Relaxed structures from a DFT study of these cases:
- HfCl4 adsorbed on a full inhibitor layer of butylphosphonic acid (bound by BuPO3H2 + OH* → PC4H10O3* + H2O; 3.4 per nm²), less one molecule per cell, on amorphous SiO2 with 4.1 OH per nm²
- the reaction [C4H9O3P]H* + HfCl4 → [C4H9O3P]HfCl3* + HCl at a full inhibitor layer of butylphosphonic acid (bound by BuPO3H2 + OH* → PC4H10O3* + H2O; 3.4 per nm²), less one molecule per cell, on amorphous SiO2 with 4.1 OH per nm²
- the reaction O-H* + HfCl4 → O-HfCl3* + HCl at a full inhibitor layer of butylphosphonic acid (bound by BuPO3H2 + OH* → PC4H10O3* + H2O; 3.4 per nm²) on amorphous SiO2 with 4.1 OH per nm²
- the reaction O-H* + HfCl4 → O-HfCl3* + HCl at a full inhibitor layer of butylphosphonic acid (bound by BuPO3H2 + OH* → PC4H10O3* + H2O; 3.4 per nm²), less one molecule per cell, on amorphous SiO2 with 4.1 OH per nm²
- the reaction [C4H9O3P]H* + HfCl4 → [C4H9O3P]HfCl3* + HCl at a full inhibitor layer of butylphosphonic acid (bound by BuPO3H2 + OH* → PC4H10O3* + H2O; 3.4 per nm²) on amorphous SiO2 with 4.1 OH per nm²
- HfCl4 adsorbed on a full inhibitor layer of butylphosphonic acid (bound by BuPO3H2 + OH* → PC4H10O3* + H2O; 3.4 per nm²) on amorphous SiO2 with 4.1 OH per nm²

They can include metastable forms and reference structures, such as a clean host or a free molecule. Learned potentials proposed many of the starting structures, and made any amorphous part.

A slab (C20Cl4H57HfO70P5Si29), relaxed in r2SCAN+rVV10 with the first 34 atoms held:
186
Lattice="12.0481 0 0 -0.1842 12.0409 0 0 0 30" pbc="T T F"
H 6.495 8.504 6
H 1.397 2.37 6.221
H 5.891 4.253 6.189
H 11.44 11.547 6.236
O 0.269 11.591 6.618
O 0.771 2.226 6.933
O 8.161 3.645 7.092
H 10.633 4.226 7.212
Si 6.606 3.958 7.436
Si 6.571 8.685 7.449
Si 0.771 0.764 7.654
O 7.192 10.182 7.744
H 2.94 4.14 7.884
Si 9.444 3.98 8.027
O 5.941 2.668 8.148
O 7.549 7.546 8.092
O 5.076 8.57 8.086
O 2.237 0.405 8.21
O 6.488 5.182 8.481
O 9.145 0.083 8.704
O 11.695 0.874 8.784
O 9.067 5.368 8.81
O 3.884 10.753 8.875
O 9.703 2.679 8.951
Si 7.654 6.183 8.968
Si 7.948 10.878 9.001
Si 3.326 0.06 9.346
Si 10.2 1.178 9.301
Si 4.285 9.267 9.312
O 8.806 9.659 9.647
O 2.968 8.441 9.835
O 6.863 11.426 10.101
O 5.329 9.28 10.562
O 2.308 11.819 10.685
Si 2.992 4.302 9.334
O 2.995 5.896 9.479
O 4.474 1.164 9.663
Si 5.352 2.524 9.661
O 4.361 3.744 9.987
O 1.777 3.614 10.16
O 7.292 6.481 10.505
Si 2.844 7.03 10.589
O 6.521 2.669 10.794
O 10.323 1.087 10.904
Si 9.182 9.485 11.221
O 1.405 6.812 11.31
O 10.664 10.029 11.463
O 11.728 3.236 11.589
O 4.123 7.045 11.595
Si 1.292 3.317 11.682
O 9.005 7.972 11.747
Si 7.088 11.486 11.713
O 9.047 3.155 11.798
Si 4.981 8.396 11.925
O 7.907 0.876 12.033
Si 10.453 2.32 11.963
Si 7.6 2.448 11.98
Si 7.673 7.066 11.951
Si 2.001 0.317 12.118
O 8.16 10.365 12.104
O 2.007 1.948 12.216
O 0.297 11.888 12.252
O 6.413 7.934 12.533
O 1.667 4.583 12.657
Si 11.467 10.635 12.72
O 5.846 11.328 12.748
Si 1.134 6.118 12.755
O 8.039 5.854 12.938
O 4 9.259 12.885
O 0.392 9.411 13.146
O 11.643 6.144 13.305
O 2.694 11.609 13.258
O 10.735 1.748 13.433
O 7.041 2.804 13.484
H 5.669 4.231 13.541
O 5.301 5.096 13.792
O 1.869 7.157 13.787
O 10.498 11.215 13.882
Si 3.329 10.284 13.95
Si 1.1 8.519 14.291
Si 5.874 11.367 14.394
Si 10.256 0.622 14.496
Si 8.501 5.544 14.451
O 9.276 4.146 14.56
O 8.682 0.911 14.674
H 4.202 7.186 14.664
Si 7.401 1.873 14.807
Si 11.208 6.576 14.824
O 6.163 0.837 14.93
O 9.584 6.723 14.902
O 2.252 9.486 14.881
O 7.066 10.404 14.896
O 4.486 10.776 14.948
O -0.119 7.989 15.23
P 5.594 5.426 15.317
O 7.175 5.657 15.404
H 9.562 4.007 15.518
C 4.819 7.029 15.552
H 5.608 7.783 15.554
H 8.639 7.979 15.694
O 11.01 0.982 15.892
O 11.762 5.475 15.881
O 7.511 2.784 16.138
O 7.859 8.389 16.114
H 0.548 11.11 16.08
O 5.126 4.374 16.244
P 7.902 9.966 16.184
O 9.259 10.528 16.153
H 3.159 6.375 16.771
C 3.952 7.132 16.813
H 3.446 8.103 16.787
H 2.781 11.39 16.803
H 11.383 10.253 17.016
O 9.892 4.27 17.055
C 0.107 11.023 17.079
H 5.181 2.785 17.157
P 11.436 0.501 17.335
P 11.124 5.068 17.306
H 2.577 4.212 17.442
H 5.911 9.837 17.428
O 5.658 2.072 17.639
H 10.237 7.286 17.557
C 6.885 10.308 17.599
P 7.189 2.431 17.666
H 6.731 11.389 17.651
C 2.478 11.501 17.849
O 0.24 1.603 17.927
H 2.451 0.518 18.001
O 0.204 4.345 18.034
H 7.182 4.776 17.997
H 1.438 9.625 17.988
O 7.962 1.258 18.14
C 4.715 7.002 18.126
C 1.209 10.693 18.086
O 10.221 0.198 18.214
H 9.341 0.726 18.171
H 5.228 6.036 18.152
C 10.868 6.626 18.161
H 11.86 7.093 18.217
H 5.498 7.769 18.162
Cl 2.979 3.327 18.286
H 3.911 10.04 18.535
C 7.403 3.914 18.631
H 4.488 11.709 18.621
H 7.715 8.725 18.816
C 3.616 11.069 18.754
H 8.461 3.963 18.889
C 7.532 9.804 18.893
H 8.508 10.284 19.012
H 0.858 10.842 19.112
C 3.8 7.122 19.336
H 3.238 8.06 19.319
H 3.077 6.304 19.374
Hf 0.497 2.943 19.529
H 9.205 6.308 19.501
H 5.468 3.904 19.601
C 10.287 6.454 19.569
H 3.325 11.116 19.805
C 6.524 3.901 19.887
H 10.693 5.552 20.033
H 5.68 9.643 19.976
H 10.121 8.541 20.103
C 6.671 10.086 20.119
H 6.719 6.019 20.192
H 6.517 11.167 20.204
H 4.367 7.097 20.268
Cl 10.386 2.673 20.364
H 11.686 7.818 20.446
H 6.69 2.976 20.451
C 10.606 7.633 20.481
Cl 1.759 1.3 20.69
C 6.803 5.1 20.787
Cl 1.184 4.727 20.965
H 7.84 5.054 21.137
H 7.404 8.452 21.332
C 7.293 9.537 21.393
H 4.809 5.19 21.641
H 8.286 9.961 21.564
C 10.192 7.358 21.92
C 5.849 5.164 21.973
H 9.127 7.132 21.989
H 10.741 6.5 22.314
H 6.678 9.76 22.266
H 5.96 4.29 22.618
H 6.028 6.051 22.583
H 10.393 8.213 22.567

A slab (C20Cl3H56HfO70P5Si29), relaxed in r2SCAN+rVV10 with the first 34 atoms held:
184
Lattice="12.0481 0 0 -0.1842 12.0409 0 0 0 30" pbc="T T F"
H 6.495 8.504 6
H 1.397 2.37 6.221
H 5.891 4.253 6.189
H 11.44 11.547 6.236
O 0.269 11.591 6.618
O 0.771 2.226 6.933
O 8.161 3.645 7.092
H 10.633 4.226 7.212
Si 6.606 3.958 7.436
Si 6.571 8.685 7.449
Si 0.771 0.764 7.654
O 7.192 10.182 7.744
H 2.94 4.14 7.884
Si 9.444 3.98 8.027
O 5.941 2.668 8.148
O 7.549 7.546 8.092
O 5.076 8.57 8.086
O 2.237 0.405 8.21
O 6.488 5.182 8.481
O 9.145 0.083 8.704
O 11.695 0.874 8.784
O 9.067 5.368 8.81
O 3.884 10.753 8.875
O 9.703 2.679 8.951
Si 7.654 6.183 8.968
Si 7.948 10.878 9.001
Si 3.326 0.06 9.346
Si 10.2 1.178 9.301
Si 4.285 9.267 9.312
O 8.806 9.659 9.647
O 2.968 8.441 9.835
O 6.863 11.426 10.101
O 5.329 9.28 10.562
O 2.308 11.819 10.685
Si 2.99 4.301 9.331
O 3.002 5.896 9.47
O 4.475 1.162 9.664
Si 5.351 2.525 9.661
O 4.356 3.742 9.988
O 1.772 3.614 10.154
O 7.308 6.469 10.514
Si 2.851 7.027 10.581
O 6.517 2.676 10.795
O 10.318 1.089 10.902
Si 9.183 9.485 11.22
O 1.412 6.807 11.299
O 10.669 10.025 11.455
O 11.724 3.239 11.59
O 4.131 7.04 11.588
Si 1.29 3.317 11.678
Si 7.091 11.492 11.712
O 9.041 3.164 11.802
O 9.005 7.976 11.755
Si 4.984 8.393 11.922
O 7.899 0.887 12.032
Si 10.445 2.326 11.956
Si 7.591 2.46 11.986
Si 7.679 7.062 11.962
Si 2.002 0.317 12.118
O 8.169 10.375 12.103
O 2.002 1.946 12.211
O 0.299 11.883 12.267
O 6.415 7.933 12.533
O 1.676 4.58 12.649
Si 1.151 6.117 12.746
Si 11.465 10.627 12.718
O 5.855 11.327 12.754
O 4.006 9.257 12.883
O 8.041 5.869 12.978
O 0.388 9.404 13.149
O 11.659 6.15 13.289
O 2.706 11.614 13.255
O 10.723 1.737 13.418
O 7.03 2.818 13.49
H 5.636 4.256 13.696
O 1.891 7.16 13.77
Si 3.337 10.286 13.945
O 10.476 11.197 13.874
O 5.276 5.12 13.962
Si 1.117 8.513 14.283
Si 5.878 11.373 14.399
Si 10.229 0.611 14.472
Si 8.518 5.572 14.492
O 9.273 4.163 14.613
O 8.665 0.925 14.658
Si 7.385 1.884 14.811
Si 11.249 6.557 14.821
H 4.391 7.332 14.759
O 6.151 0.843 14.938
O 9.629 6.729 14.922
O 2.257 9.493 14.874
O 7.077 10.42 14.913
O 4.493 10.771 14.948
O -0.089 7.977 15.232
P 5.632 5.479 15.468
O 7.216 5.724 15.47
H 9.605 4.019 15.551
C 4.865 7.085 15.712
H 8.759 8.089 15.685
O 11.007 0.99 15.848
O 11.838 5.436 15.833
H 5.666 7.809 15.879
H 0.512 11.086 16.038
O 7.493 2.787 16.147
O 7.993 8.47 16.153
P 7.911 10.044 16.219
O 9.218 10.721 16.231
O 5.223 4.45 16.442
H 3.081 6.338 16.687
C 3.827 7.125 16.842
H 3.299 8.083 16.759
H 2.838 11.393 16.822
H 11.353 10.278 17.025
O 10.079 4.207 17.11
C 0.096 11.031 17.051
P 11.478 0.545 17.271
H 5.194 2.908 17.349
P 11.296 5.046 17.306
H 5.918 9.747 17.448
H 10.167 7.125 17.593
C 6.848 10.3 17.619
O 0.399 1.638 17.72
P 7.217 2.437 17.685
H 11.918 7.257 17.749
H 6.607 11.366 17.664
O 5.674 2.146 17.753
H 1.448 9.616 17.878
C 2.488 11.491 17.855
H 2.468 0.509 18.008
O 0.417 4.378 18.023
H 7.367 4.771 17.986
C 1.213 10.675 18.035
H 9.361 0.812 18.133
O 7.973 1.222 18.097
C 11.048 6.667 18.06
C 4.401 7.002 18.25
O 10.328 0.444 18.271
H 4.883 6.026 18.361
H 5.184 7.759 18.393
C 7.566 3.909 18.628
H 3.888 10.026 18.622
H 4.461 11.697 18.713
H 8.637 3.901 18.832
H 7.797 8.794 18.84
C 3.583 11.058 18.813
C 7.541 9.858 18.913
H 8.484 10.406 19.011
H 0.858 10.765 19.064
H 2.541 6.407 19.179
Hf 0.73 2.796 19.339
C 3.319 7.162 19.311
H 2.852 8.148 19.255
C 10.934 6.723 19.581
Cl 2.907 3.599 19.7
H 5.681 3.979 19.688
H 11.907 8.628 19.742
H 10.158 8.736 19.668
H 3.24 11.121 19.849
C 6.749 3.989 19.919
H 10.011 6.237 19.911
H 11.754 6.157 20.027
H 6.935 6.124 20.058
C 10.984 8.157 20.097
H 5.74 9.559 20.057
C 6.694 10.087 20.158
H 6.452 11.151 20.237
H 3.725 7.044 20.317
H 6.941 3.108 20.541
Cl 10.949 3.496 20.639
Cl 1.037 0.866 20.708
C 7.083 5.252 20.708
H 8.145 5.241 20.978
H 7.645 8.549 21.352
C 7.415 9.616 21.413
H 8.359 10.15 21.546
C 10.934 8.217 21.617
H 5.164 5.391 21.704
C 6.227 5.388 21.959
H 10.022 7.752 21.999
H 10.963 9.246 21.977
H 11.783 7.684 22.052
H 6.81 9.777 22.307
H 6.448 6.311 22.497
H 6.399 4.554 22.642

A slab (C20Cl4H57HfO70P5Si29), relaxed in r2SCAN+rVV10 with the first 34 atoms held:
186
Lattice="12.0481 0 0 -0.1842 12.0409 0 0 0 30" pbc="T T F"
H 6.495 8.504 6
H 1.397 2.37 6.221
H 5.891 4.253 6.189
H 11.44 11.547 6.236
O 0.269 11.591 6.618
O 0.771 2.226 6.933
O 8.161 3.645 7.092
H 10.633 4.226 7.212
Si 6.606 3.958 7.436
Si 6.571 8.685 7.449
Si 0.771 0.764 7.654
O 7.192 10.182 7.744
H 2.94 4.14 7.884
Si 9.444 3.98 8.027
O 5.941 2.668 8.148
O 7.549 7.546 8.092
O 5.076 8.57 8.086
O 2.237 0.405 8.21
O 6.488 5.182 8.481
O 9.145 0.083 8.704
O 11.695 0.874 8.784
O 9.067 5.368 8.81
O 3.884 10.753 8.875
O 9.703 2.679 8.951
Si 7.654 6.183 8.968
Si 7.948 10.878 9.001
Si 3.326 0.06 9.346
Si 10.2 1.178 9.301
Si 4.285 9.267 9.312
O 8.806 9.659 9.647
O 2.968 8.441 9.835
O 6.863 11.426 10.101
O 5.329 9.28 10.562
O 2.308 11.819 10.685
Si 2.994 4.303 9.337
O 2.978 5.896 9.493
O 4.471 1.166 9.663
Si 5.352 2.524 9.658
O 4.368 3.751 9.986
O 1.788 3.603 10.167
O 7.295 6.478 10.506
Si 2.838 7.034 10.601
O 6.533 2.661 10.776
O 10.333 1.083 10.903
Si 9.193 9.487 11.217
O 1.406 6.815 11.342
O 10.678 10.021 11.468
O 11.736 3.241 11.588
O 4.125 7.049 11.598
Si 1.3 3.314 11.689
O 9.015 7.974 11.734
Si 7.095 11.483 11.711
O 9.061 3.151 11.783
Si 7.683 7.074 11.946
Si 4.985 8.399 11.928
O 7.911 0.874 12.045
Si 10.466 2.318 11.96
Si 7.613 2.448 11.961
Si 2.005 0.307 12.124
O 8.172 10.367 12.1
O 2.001 1.937 12.223
O 0.309 11.859 12.283
O 6.422 7.94 12.528
O 1.684 4.578 12.666
Si 11.46 10.616 12.746
O 5.849 11.314 12.736
Si 1.152 6.114 12.791
O 8.071 5.876 12.94
O 4.009 9.257 12.898
O 0.355 9.381 13.204
O 2.714 11.607 13.257
O 10.758 1.743 13.427
O 11.679 6.113 13.392
O 7.05 2.824 13.455
H 5.719 4.298 13.499
O 5.365 5.171 13.745
O 1.895 7.161 13.809
O 10.465 11.205 13.885
Si 3.34 10.287 13.962
Si 1.114 8.51 14.335
Si 5.888 11.367 14.38
Si 10.281 0.628 14.503
O 9.299 4.172 14.542
Si 8.534 5.572 14.452
O 8.721 0.969 14.712
H 4.163 7.212 14.704
Si 7.411 1.897 14.776
O 6.191 0.842 14.893
Si 11.224 6.558 14.903
O 9.602 6.749 14.937
O 2.262 9.497 14.898
O 7.09 10.408 14.879
O 4.501 10.787 14.953
P 5.63 5.486 15.277
O -0.067 7.953 15.307
O 7.211 5.695 15.409
H 5.659 7.849 15.4
H 9.591 3.935 15.483
C 4.879 7.094 15.52
H 8.647 8.059 15.813
O 11.122 0.934 15.859
O 11.691 5.456 15.998
O 7.458 2.852 16.08
O 5.125 4.434 16.18
O 7.86 8.457 16.229
P 7.855 10.041 16.236
O 9.2 10.633 16.262
H 11.638 10.426 16.681
H 3.325 6.535 16.909
C 4.165 7.239 16.869
H 3.72 8.24 16.905
O 10.019 3.846 16.98
H 5.137 2.882 17.061
H 2.378 4.327 17.145
H 1.09 11.308 17.058
P 11.414 0.594 17.372
P 11.004 4.903 17.351
H 5.808 9.823 17.374
C 0.072 11.094 17.401
O 5.58 2.146 17.544
H 6.444 11.471 17.472
P 7.119 2.45 17.584
C 6.713 10.416 17.553
H 9.233 6.437 17.754
O 0.235 1.715 17.905
Cl 2.878 3.385 17.863
H 10.802 7.236 17.856
O 7.852 1.231 18.001
H 9.223 0.856 18.06
H 7.294 4.779 18.057
H 5.486 6.029 18.054
C 10.25 6.334 18.148
C 5.046 7.028 18.097
H 5.88 7.737 18.076
O 10.152 0.419 18.202
O 0.127 4.459 18.216
H 0.654 8.484 18.167
C 7.396 3.859 18.637
H 2.002 9.526 18.575
C 0.085 10.467 18.797
H 7.682 9.086 18.933
C 0.989 9.244 18.885
C 7.313 10.115 18.929
H 8.434 3.782 18.967
H 11.108 10.193 19.066
H 8.18 10.762 19.085
H 5.531 0.105 19.436
C 4.25 7.171 19.385
H 3.761 8.146 19.439
Hf 0.695 2.952 19.519
H 5.413 4.035 19.485
H 3.472 6.406 19.452
H 0.416 11.205 19.534
C 10.231 6.222 19.676
C 6.429 3.821 19.829
H 5.441 9.659 19.885
H 9.786 5.27 19.981
H 11.259 6.204 20.046
H 8.421 7.333 19.986
H 9.864 8.322 19.965
C 6.314 10.292 20.072
Cl 2.214 1.283 20.303
H 6.398 2.812 20.253
H 4.886 7.072 20.266
C 9.463 7.366 20.323
C 1.014 8.672 20.296
C 5.869 11.732 20.301
H 1.571 7.737 20.353
H 6.916 0.33 20.502
H 6.867 5.815 20.494
Cl 10.736 2.563 20.65
H 0 8.474 20.649
Cl 1.606 4.658 20.925
C 6.819 4.807 20.921
H 1.467 9.383 20.99
H 6.777 9.907 20.986
H 5.189 11.796 21.151
H 7.83 4.571 21.271
H 4.825 5.003 21.755
C 9.518 7.313 21.842
C 5.841 4.777 22.087
H 9.088 6.382 22.217
H 10.55 7.362 22.197
H 8.969 8.142 22.291
H 5.82 3.788 22.55
H 6.115 5.502 22.856

A slab (C16Cl4H48HfO68P4Si29), relaxed in r2SCAN+rVV10 with the first 34 atoms held:
170
Lattice="12.0481 0 0 -0.1842 12.0409 0 0 0 30" pbc="T T F"
H 6.495 8.504 6
H 1.397 2.37 6.221
H 5.891 4.253 6.189
H 11.44 11.547 6.236
O 0.269 11.591 6.618
O 0.771 2.226 6.933
O 8.161 3.645 7.092
H 10.633 4.226 7.212
Si 6.606 3.958 7.436
Si 6.571 8.685 7.449
Si 0.771 0.764 7.654
O 7.192 10.182 7.744
H 2.94 4.14 7.884
Si 9.444 3.98 8.027
O 5.941 2.668 8.148
O 7.549 7.546 8.092
O 5.076 8.57 8.086
O 2.237 0.405 8.21
O 6.488 5.182 8.481
O 9.145 0.083 8.704
O 11.695 0.874 8.784
O 9.067 5.368 8.81
O 3.884 10.753 8.875
O 9.703 2.679 8.951
Si 7.654 6.183 8.968
Si 7.948 10.878 9.001
Si 3.326 0.06 9.346
Si 10.2 1.178 9.301
Si 4.285 9.267 9.312
O 8.806 9.659 9.647
O 2.968 8.441 9.835
O 6.863 11.426 10.101
O 5.329 9.28 10.562
O 2.308 11.819 10.685
Si 3.005 4.296 9.333
O 2.973 5.888 9.499
O 4.467 1.167 9.659
Si 5.36 2.517 9.668
O 4.381 3.753 9.985
O 1.798 3.573 10.141
O 7.312 6.462 10.514
Si 2.848 7.033 10.601
O 6.519 2.61 10.815
O 10.338 1.11 10.904
Si 9.2 9.475 11.211
O 1.416 6.825 11.348
O 11.722 3.298 11.545
O 10.68 10.02 11.48
O 4.145 7.032 11.591
Si 1.293 3.311 11.661
O 9.03 7.964 11.728
Si 7.096 11.486 11.706
O 9.015 3.175 11.796
Si 10.442 2.385 11.911
Si 7.679 7.084 11.949
Si 4.985 8.401 11.924
Si 7.583 2.43 12.029
Si 2.007 0.288 12.137
O 7.947 0.854 12.08
O 8.173 10.354 12.103
O 1.95 1.92 12.209
O 0.321 11.815 12.365
O 6.444 7.998 12.487
O 1.718 4.571 12.625
O 5.844 11.294 12.706
Si 1.189 6.105 12.793
O 3.961 9.26 12.834
Si 11.419 10.6 12.791
O 7.992 5.936 13.017
O 0.246 9.348 13.323
O 2.745 11.612 13.265
O 10.747 1.835 13.389
O 11.737 6.061 13.43
O 7.051 2.75 13.529
O 1.944 7.164 13.797
O 10.339 11.246 13.847
Si 3.371 10.27 13.949
H 7.873 10.11 14.196
Si 10.304 0.715 14.442
Si 1.13 8.485 14.375
Si 5.961 11.251 14.361
Si 8.42 5.804 14.571
H 3.13 4.029 14.73
O 8.905 4.294 14.811
H 4.112 6.86 14.764
O 7.168 10.291 14.826
O 6.257 0.708 14.917
O 8.805 1.079 14.895
H 2.701 1.591 14.901
Si 7.377 1.86 14.863
Si 11.259 6.513 14.932
O 9.679 6.808 14.911
O 4.974 7.291 14.853
O 2.272 9.503 14.885
O 4.559 10.701 14.935
H 1.236 2.469 15.326
O 0.041 7.844 15.391
O 7.201 6.328 15.497
C 2.263 2.262 15.648
O 11.342 0.876 15.697
C 3.066 3.549 15.709
H 9.204 4.175 15.76
H 4.086 3.365 16.048
O 11.665 5.35 16.014
P 5.783 6.685 16.1
H 1.784 11.616 16.123
O 7.159 2.72 16.234
H 2.625 4.261 16.41
H 6.668 8.823 16.634
O 5.074 5.553 16.707
O 11.388 10.616 16.729
P 11.892 0.091 16.94
C 1.613 0.169 16.971
C 2.268 1.551 16.995
H 4.228 9.046 17.05
H 10.495 10.382 17.118
O 9.65 4.403 17.236
C 6.127 8.051 17.188
H 3.307 1.406 17.307
P 11.022 4.937 17.411
H 0.851 7.227 17.723
H 1.801 2.181 17.756
P 7.258 2.388 17.767
C 4.858 8.615 17.834
O 0.014 3.883 17.935
H 6.812 7.656 17.947
H 1.681 11.637 17.871
O 6.068 1.388 18.033
H 10.361 7.101 18.012
O 8.575 1.721 18.072
H 6.077 4.344 18.064
Cl 8.765 10.615 18.082
O 11.265 0.668 18.178
H 4.288 7.799 18.291
H 7.797 4.556 18.371
H 5.802 10.449 18.447
C 11.056 6.379 18.46
C 6.939 3.916 18.59
H 1.957 9.295 18.566
H 11.672 3.349 18.666
C 0.378 7.018 18.687
H 6.241 0.874 18.852
C 5.166 9.676 18.891
H 11.556 8.959 18.999
H 1.032 6.315 19.211
H 4.228 10.163 19.177
H 10.602 6.069 19.408
Hf 9.621 0.556 19.489
C 0.257 8.318 19.476
C 1.578 9.064 19.566
H 6.828 8.706 19.913
C 6.679 3.843 20.095
H 5.568 5.682 20.081
H 2.341 8.467 20.072
C 5.838 9.108 20.135
H 1.464 9.998 20.119
H 5.822 3.194 20.299
Cl 10.438 2.676 20.383
H 7.273 5.878 20.437
H 11.921 8.108 20.479
H 7.535 3.408 20.616
C 6.403 5.242 20.638
H 5.235 8.304 20.567
Cl 7.506 0.425 20.67
H 5.974 9.877 20.895
Cl 10.629 11.246 21.022
C 6.099 5.24 22.128
H 5.213 4.641 22.346
H 5.921 6.25 22.499
H 6.93 4.817 22.696

A slab (C16Cl4H48HfO68P4Si29), relaxed in r2SCAN+rVV10 with the first 34 atoms held:
170
Lattice="12.0481 0 0 -0.1842 12.0409 0 0 0 30" pbc="T T F"
H 6.495 8.504 6
H 1.397 2.37 6.221
H 5.891 4.253 6.189
H 11.44 11.547 6.236
O 0.269 11.591 6.618
O 0.771 2.226 6.933
O 8.161 3.645 7.092
H 10.633 4.226 7.212
Si 6.606 3.958 7.436
Si 6.571 8.685 7.449
Si 0.771 0.764 7.654
O 7.192 10.182 7.744
H 2.94 4.14 7.884
Si 9.444 3.98 8.027
O 5.941 2.668 8.148
O 7.549 7.546 8.092
O 5.076 8.57 8.086
O 2.237 0.405 8.21
O 6.488 5.182 8.481
O 9.145 0.083 8.704
O 11.695 0.874 8.784
O 9.067 5.368 8.81
O 3.884 10.753 8.875
O 9.703 2.679 8.951
Si 7.654 6.183 8.968
Si 7.948 10.878 9.001
Si 3.326 0.06 9.346
Si 10.2 1.178 9.301
Si 4.285 9.267 9.312
O 8.806 9.659 9.647
O 2.968 8.441 9.835
O 6.863 11.426 10.101
O 5.329 9.28 10.562
O 2.308 11.819 10.685
Si 3.012 4.301 9.335
O 2.993 5.894 9.491
O 4.467 1.168 9.661
Si 5.364 2.515 9.667
O 4.385 3.751 9.991
O 1.806 3.601 10.165
O 7.298 6.463 10.511
Si 2.845 7.034 10.595
O 6.528 2.618 10.808
O 10.352 1.101 10.9
Si 9.203 9.466 11.206
O 1.409 6.814 11.33
O 10.702 9.984 11.427
O 11.733 3.296 11.563
O 4.129 7.046 11.597
Si 1.3 3.323 11.681
O 9.029 7.951 11.72
Si 7.113 11.473 11.717
O 9.046 3.168 11.772
Si 10.463 2.364 11.918
Si 7.687 7.069 11.948
Si 4.992 8.399 11.929
Si 7.615 2.427 11.997
Si 2.001 0.3 12.128
O 7.961 0.854 12.064
O 8.188 10.348 12.083
O 1.968 1.934 12.222
O 0.309 11.837 12.309
O 6.435 7.952 12.515
O 1.706 4.587 12.662
Si 11.441 10.589 12.722
Si 1.16 6.126 12.783
O 5.88 11.311 12.758
O 4.019 9.253 12.903
O 8.056 5.888 12.973
O 0.322 9.367 13.233
O 2.727 11.615 13.253
O 10.772 1.792 13.385
O 11.689 6.13 13.383
O 7.118 2.769 13.509
H 4.546 5.006 13.732
O 1.918 7.167 13.795
O 10.359 11.19 13.784
O 5.303 5.583 13.89
Si 3.372 10.303 13.962
Si 1.135 8.512 14.338
Si 10.347 0.636 14.417
Si 5.97 11.306 14.415
Si 8.519 5.654 14.494
O 9.233 4.219 14.643
Si 7.47 1.875 14.832
O 8.86 1.041 14.885
Si 11.221 6.584 14.889
O 9.619 6.792 14.932
O 2.275 9.514 14.888
O 7.15 10.316 14.856
O 4.532 10.796 14.948
O 6.308 0.773 14.971
O -0.016 7.932 15.335
P 5.625 5.764 15.436
H 5.729 8.134 15.387
H 9.548 3.987 15.548
O 7.21 5.831 15.467
H 4.08 7.522 15.571
O 11.4 0.647 15.651
H 7.649 10.48 15.676
O 11.666 5.423 15.944
C 5.111 7.402 15.919
O 7.412 2.865 16.135
O 5.04 4.692 16.268
H 1.106 11.245 16.942
O 0.799 2.24 16.962
H 4.981 3.167 17.047
P 11.948 1.065 17.056
O 10.182 3.823 17.178
P 11.211 4.912 17.378
C 5.185 7.589 17.436
H 3.757 9.196 17.429
Cl 8.865 10.717 17.434
O 5.371 2.382 17.516
P 6.91 2.611 17.606
H 5.422 9.73 17.561
H 0.722 3.528 17.727
H 9.651 6.611 17.717
C 0.474 11.654 17.739
H 10.398 2.382 17.759
H 6.212 7.422 17.785
O 10.637 1.399 17.924
H 4.567 6.818 17.906
C 4.718 8.963 17.903
H 11.728 10.929 17.934
H 2.85 1.276 18.011
H 6.927 4.931 18.02
O 0.441 4.441 18.104
H 11.27 7.158 18.121
O 7.588 1.384 18.153
C 10.569 6.327 18.248
H 3.284 11.688 18.186
C 7.259 4.054 18.578
C 2.898 0.43 18.7
H 8.346 4.093 18.656
C 1.308 11.959 18.996
Hf 8.951 0.279 19.321
H 4.542 4.082 19.288
C 4.58 9.012 19.418
H 0.959 0.635 19.629
H 1.367 11.043 19.589
H 5.24 5.632 19.721
C 10.271 6.085 19.732
H 4.642 1.149 19.777
H 8.409 7.152 19.755
H 3.837 8.289 19.763
H 4.278 10.002 19.761
H 9.803 5.106 19.878
H 5.53 8.778 19.905
C 3.614 0.847 19.977
C 6.591 3.983 19.966
C 5.19 4.579 20.017
H 9.803 8.16 20.078
H 6.569 2.95 20.327
H 11.214 6.052 20.285
C 9.367 7.179 20.291
H 3.097 1.687 20.45
Cl 10.45 11.051 20.418
Cl 9.448 2.26 20.565
Cl 6.979 11.464 20.551
H 3.644 0.031 20.704
H 7.236 4.516 20.67
C 4.582 4.462 21.407
H 3.573 4.876 21.437
H 4.525 3.417 21.72
C 9.132 7.034 21.786
H 8.689 6.064 22.027
H 5.185 4.996 22.145
H 8.467 7.814 22.157
H 10.073 7.111 22.336
